Relaxed surfaces of Bi2SiO5 (Cmc21)

Miller indices refer to the conventional cell with roughly a = 15.2 Å, b = 5.5 Å, c = 5.3 Å. A slab's termination, or an adsorbate's site, needn't be the most stable one. Unless it was free, the lattice is the bulk crystal's, which may come from another functional.

A (310) slab (12 Bi, 30 O and 6 Si atoms), relaxed in r2SCAN:
48
Lattice="5.3403 0 0 0 11.2181 0 0 0 26.3786" pbc="T T F"
O 0.272 9.757 7.8
Bi 0.027 4.29 8.398
O 4.084 2.51 8.491
O 1.34 2.564 8.499
Bi 5.311 0.718 8.864
O 0.631 7.155 8.934
Si 0.351 8.747 8.998
O 3.211 0.175 9.726
O 4.272 8.94 9.904
O 1.422 4.665 10.034
Bi 2.69 2.705 10.125
O 4.058 4.648 10.102
Bi 2.5 6.527 10.133
O 1.583 9.258 10.068
Si 3.04 9.941 10.401
O 0.365 1.384 11.003
O 1.43 6.616 12.013
O 3.192 9.852 12.015
Bi 5.235 4.885 12.144
O 4.103 6.705 12.19
Bi 5.268 8.71 12.482
Si 0.307 1.249 12.609
O 3.125 4.262 13.136
O 4.236 1.9 13.154
O 1.566 2.13 13.225
O 0.455 10.985 13.243
Si 2.977 2.781 13.77
Bi 2.598 6.537 13.897
O 1.433 8.543 14.188
Bi 2.564 10.363 14.234
O 0.522 5.396 14.363
O 4.1 8.631 14.366
O 3.035 2.646 15.375
Si 0.37 5.307 15.977
Bi 5.17 8.721 16.246
Bi 0.02 1.324 16.253
O 4.253 5.989 16.311
O 1.387 10.599 16.277
O 4.092 10.583 16.344
O 1.602 6.308 16.474
O 0.541 3.854 16.652
Si 3.022 6.501 17.381
O 3.301 8.092 17.445
Bi 2.64 3.312 17.514
O 1.414 1.52 17.887
O 4.01 1.466 17.879
Bi 2.698 10.958 17.98
O 2.942 5.491 18.578

A (010) slab (16 Bi, 40 O and 8 Si atoms), relaxed in r2SCAN:
64
Lattice="5.3403 0 0 0 15.2364 0 0 0 26.2726" pbc="T T F"
O 0.279 1.355 7.28
O 0.279 13.881 7.28
Bi 5.241 3.423 7.379
Bi 5.241 11.813 7.379
Si 0.238 0 8.145
O 1.684 3.862 8.276
O 1.684 11.375 8.276
O 4.2 0 9.043
O 1.488 0 9.221
O 4.278 3.49 9.175
O 4.278 11.746 9.175
O 0.576 6.231 9.825
O 0.576 9.005 9.825
Bi 2.387 4.898 9.943
Bi 2.387 10.338 9.943
Si 2.895 0 10.047
Si 0.404 7.618 10.619
Bi 5.176 2.261 10.746
Bi 5.176 12.976 10.746
O 3.031 1.338 10.946
O 3.031 13.899 10.946
O 4.259 7.618 11.388
O 1.446 3.719 11.5
O 1.446 11.517 11.5
O 1.563 7.618 11.808
O 4.126 3.66 11.97
O 4.126 11.577 11.97
Si 3.038 7.618 12.507
O 0.476 1.373 12.921
O 0.476 13.863 12.921
Bi 2.576 2.517 13.062
Bi 2.576 12.72 13.062
Bi 5.246 5.102 13.21
Bi 5.246 10.135 13.21
O 3.147 6.245 13.351
O 3.147 8.991 13.351
Si 0.368 0 13.766
O 1.456 3.958 14.303
O 1.456 11.278 14.303
O 4.233 0 14.465
O 4.116 3.899 14.773
O 4.116 11.338 14.773
O 1.589 0 14.885
O 0.361 6.28 15.327
O 0.361 8.956 15.327
Bi 2.506 5.358 15.527
Bi 2.506 9.879 15.527
Si 3.074 0 15.653
Si 0.225 7.618 16.225
Bi 5.058 2.72 16.329
Bi 5.058 12.516 16.329
O 3.246 1.387 16.448
O 3.246 13.849 16.448
O 1.608 4.128 17.097
O 4.158 7.618 17.051
O 1.608 11.109 17.097
O 1.53 7.618 17.229
O 4.354 3.757 17.996
O 4.354 11.48 17.996
Si 2.908 7.618 18.128
Bi 2.571 4.195 18.893
Bi 2.571 11.042 18.893
O 2.949 6.263 18.992
O 2.949 8.973 18.992
